Relaxed structures: P-31m CdAs2O6(10-11) on Fm-3m Rb2S(110)

4 cells of CdAs2O6(10-11) on 3 of Rb2S(110), with [1-210] along [1-1-2]; the film is strained by +3.9% and −2.5% in the plane and −0.5% along its normal. The learned potential PET-MAD placed the film on the substrate, for up to three pairs of terminations. DFT then relaxed up to 6 Å on each side of the interface, with the rest of the substrate held and the rest of the film rigid, and the same atoms of each slab alone.

The interface (As48Cd24O144Rb42S21), relaxed in r2SCAN+rVV10:
279
Lattice="5.4566 7.7169 0 -10.9133 7.7169 0 0 0 50.4" pbc="T T F"
Rb -8.188 5.889 7.019
Rb -2.732 5.889 7.019
Rb 2.725 5.889 7.019
Rb -8.189 9.541 7.019
Rb -2.733 9.541 7.019
Rb 2.724 9.541 7.019
S -5.465 7.714 7.25
S -0.009 7.714 7.25
S 5.448 7.714 7.25
S -2.735 3.857 9.696
S 2.721 3.857 9.696
S -2.735 11.574 9.696
Rb -0.003 1.948 9.841
Rb -5.461 5.764 9.847
Rb -0.005 5.764 9.847
Rb -5.459 9.665 9.841
Rb -0.003 9.665 9.841
Rb -5.461 13.481 9.847
S 0 0 12.527
Rb -2.728 1.929 12.527
Rb -8.185 5.788 12.527
Rb -2.728 5.788 12.527
Rb 2.728 5.788 12.527
S -5.457 7.717 12.527
S 0 7.717 12.527
Rb -8.185 9.646 12.527
Rb -2.728 9.646 12.527
Rb 0 1.929 15.255
S -2.728 3.858 15.255
S 2.728 3.858 15.255
Rb -5.457 5.788 15.255
Rb 0 5.788 15.255
Rb -5.457 9.646 15.255
Rb 0 9.646 15.255
S -2.728 11.575 15.255
Rb -5.457 13.505 15.255
S 0 0 17.984
Rb -2.728 1.929 17.984
Rb -8.185 5.788 17.984
Rb -2.728 5.788 17.984
Rb 2.728 5.788 17.984
S -5.457 7.717 17.984
S 0 7.717 17.984
Rb -8.185 9.646 17.984
Rb -2.728 9.646 17.984
Rb -0.037 9.776 20.567
Rb -5.444 9.854 20.578
S -8.22 11.5 20.555
S -2.813 3.938 20.744
Rb 0.048 5.602 20.651
Rb -5.433 5.911 20.727
S -2.676 11.727 20.672
Rb -5.578 13.526 20.687
Rb 0.005 1.889 20.846
S -0.113 7.682 23.077
Rb -8.212 6.569 23.169
Rb 2.576 9.443 23.283
S 5.053 7.449 23.528
S -5.738 8.991 23.544
Rb -2.557 10.069 23.636
Rb -7.118 12.222 23.608
Rb -3.154 5.909 23.886
Rb 1.352 2.228 24.727
O 1.528 5.615 24.859
As 0.457 6.913 24.991
O -2.538 12.306 24.985
O -1.356 2.051 25.433
O -1.048 6.313 25.548
O -7.617 8.041 25.531
O -5.12 12.297 25.522
As -5.925 8.525 25.717
O 1.545 10.461 25.685
O -4.787 7.252 25.773
O -1.045 9.292 25.916
O 1.273 8.006 26.048
Cd 4.671 7.548 26.109
O -7.334 10.963 26.14
As -3.507 12.823 26.232
O -4.123 14.481 26.388
As -2.152 3.059 26.529
O -2.753 4.757 26.465
O -4.974 9.847 26.458
As 0.432 9.579 26.69
Cd 1.732 4.629 26.812
Cd -5.349 5.474 26.828
As -5.901 11.493 26.919
O -0.576 3.97 26.971
Cd -2.961 9.153 27.043
O -7.535 5.873 27.168
As -1.261 5.621 27.283
As -8.15 7.589 27.267
O -9.233 9.031 27.516
O -0.061 11.167 27.501
O -6.678 13.069 27.519
O -2.376 7.087 27.601
O -6.537 8.232 27.628
O -4.007 11.893 27.624
O 0.282 6.211 27.779
O -2.549 2.262 27.927
O 0.473 9.089 28.448
O 5.034 7.944 28.687
O -6.128 11.037 28.706
O 2.275 4.134 28.775
O -4.533 6.04 28.765
O -1.952 9.999 28.792
O -1.896 5.228 28.975
O -8.694 7.201 28.961
As -9.774 8.669 29.233
As -0.307 10.637 29.214
As -2.918 6.693 29.285
As -7.04 12.549 29.26
O 0.343 2.573 29.515
O 3.054 6.457 29.537
O -3.758 8.364 29.465
O -1.074 12.266 29.566
Cd -3.378 12.777 29.744
Cd -1.962 3.128 29.83
Cd 0.736 7.033 29.762
Cd -6.138 8.958 29.768
O -4.338 3.679 30.007
O -1.579 7.593 30.109
O -8.396 9.507 30.085
O -5.648 13.345 30.056
As 1.711 3.41 30.346
As -5.118 5.352 30.346
As 4.448 7.296 30.315
As -2.401 9.21 30.357
O 0.685 4.891 30.713
O -6.116 6.847 30.71
O 3.399 8.761 30.698
O -3.447 10.682 30.709
O -3.51 6.031 30.864
O -10.331 7.96 30.864
O -0.782 9.889 30.864
O -7.603 11.818 30.864
O -1.411 3.821 31.886
O 1.317 7.679 31.886
O -5.504 9.608 31.886
O -2.775 13.467 31.886
O 1.221 3.016 32.048
O -5.6 4.945 32.048
O 3.949 6.875 32.048
O -2.872 8.804 32.048
As 0.19 4.503 32.419
As -6.63 6.432 32.419
As 2.919 8.361 32.419
As -3.902 10.291 32.419
O -0.617 6.14 32.667
O -7.438 8.07 32.667
O 2.111 9.999 32.667
O -4.71 11.928 32.667
Cd -2.936 6.707 32.956
Cd -9.756 8.636 32.956
Cd -0.207 10.565 32.956
Cd -7.028 12.495 32.956
O -1.162 1.484 33.234
O 1.567 5.343 33.234
O -5.254 7.272 33.234
O -2.526 11.13 33.234
As -1.969 3.12 33.494
As 0.759 6.978 33.494
As -6.062 8.907 33.494
As -3.333 12.766 33.494
O -3.009 4.604 33.858
O -0.281 8.462 33.858
O -7.102 10.392 33.858
O -4.373 14.25 33.858
O -0.374 3.813 34.029
O -7.195 5.742 34.029
O 2.354 7.672 34.029
O -4.467 9.601 34.029
O -2.368 7.391 35.051
O -9.188 9.32 35.051
O 0.361 11.249 35.051
O -6.46 13.178 35.051
O -2.464 2.728 35.213
O 0.264 6.586 35.213
O -6.556 8.515 35.213
O -3.828 12.374 35.213
As -3.494 4.215 35.583
As -0.766 8.073 35.583
As -7.587 10.002 35.583
As -4.858 13.861 35.583
O 2.519 3.923 35.832
O -4.302 5.852 35.832
O 5.247 7.781 35.832
O -1.574 9.71 35.832
Cd 0.201 4.489 36.121
Cd -6.62 6.418 36.121
Cd 2.929 8.348 36.121
Cd -3.892 10.277 36.121
O -2.118 5.054 36.399
O -8.939 6.984 36.399
O 0.61 8.913 36.399
O -6.21 10.842 36.399
As -2.925 6.69 36.658
As -9.746 8.619 36.658
As -0.197 10.548 36.658
As -7.018 12.477 36.658
O 0.127 2.386 37.023
O 2.855 6.245 37.023
O -3.966 8.174 37.023
O -1.237 12.032 37.023
O -4.059 3.525 37.194
O -1.33 7.383 37.194
O -8.151 9.312 37.194
O -5.423 13.171 37.194
O 0.769 5.173 38.215
O -6.052 7.102 38.215
O 3.497 9.031 38.215
O -3.324 10.961 38.215
O -3.42 6.298 38.377
O -10.241 8.227 38.377
O -0.692 10.156 38.377
O -7.513 12.085 38.377
As -0.358 1.997 38.744
As 2.37 5.856 38.744
As -4.451 7.785 38.744
As -1.723 11.643 38.744
O -1.161 3.64 39.01
O 1.568 7.498 39.01
O -5.253 9.428 39.01
O -2.525 13.286 39.01
Cd -3.473 4.174 39.236
Cd -0.745 8.033 39.236
Cd -7.565 9.962 39.236
Cd -4.837 13.821 39.236
O 1.029 2.831 39.563
O -5.792 4.76 39.563
O 3.757 6.689 39.563
O -3.064 8.619 39.563
As 0.223 4.466 39.841
As -6.598 6.395 39.841
As 2.951 8.324 39.841
As -3.869 10.254 39.841
O -0.748 5.97 40.228
O -7.568 7.899 40.228
O 1.981 9.828 40.228
O -4.84 11.757 40.228
O -0.901 1.293 40.353
O 1.827 5.151 40.353
O -4.994 7.081 40.353
O -2.266 10.939 40.353
O -2.86 4.933 41.232
O -9.681 6.862 41.232
O -0.132 8.791 41.232
O -6.953 10.72 41.232
O -0.248 4.072 41.584
O -7.069 6.001 41.584
O 2.48 7.93 41.584
O -4.34 9.859 41.584
As -1.26 5.589 41.956
As -8.081 7.518 41.956
As 1.468 9.447 41.956
As -5.353 11.376 41.956
O -2.135 7.232 42.111
O -8.956 9.162 42.111
O 0.594 11.091 42.111
O -6.227 13.02 42.111
Cd -0.325 1.861 42.451
Cd 2.403 5.72 42.451
Cd -4.417 7.649 42.451
Cd -1.689 11.508 42.451
O -2.696 2.656 42.799
As -3.515 4.381 42.775
O 0.032 6.514 42.799
As -0.787 8.24 42.775
O -6.788 8.443 42.799
As -7.607 10.169 42.775
O -4.06 12.302 42.799
As -4.879 14.027 42.775
O 2.283 3.648 43.394
O -4.538 5.577 43.394
O 5.011 7.506 43.394
O -1.81 9.435 43.394
O -1.942 4.936 43.478
O -8.762 6.866 43.478
O 0.787 8.795 43.478
O -6.034 10.724 43.478
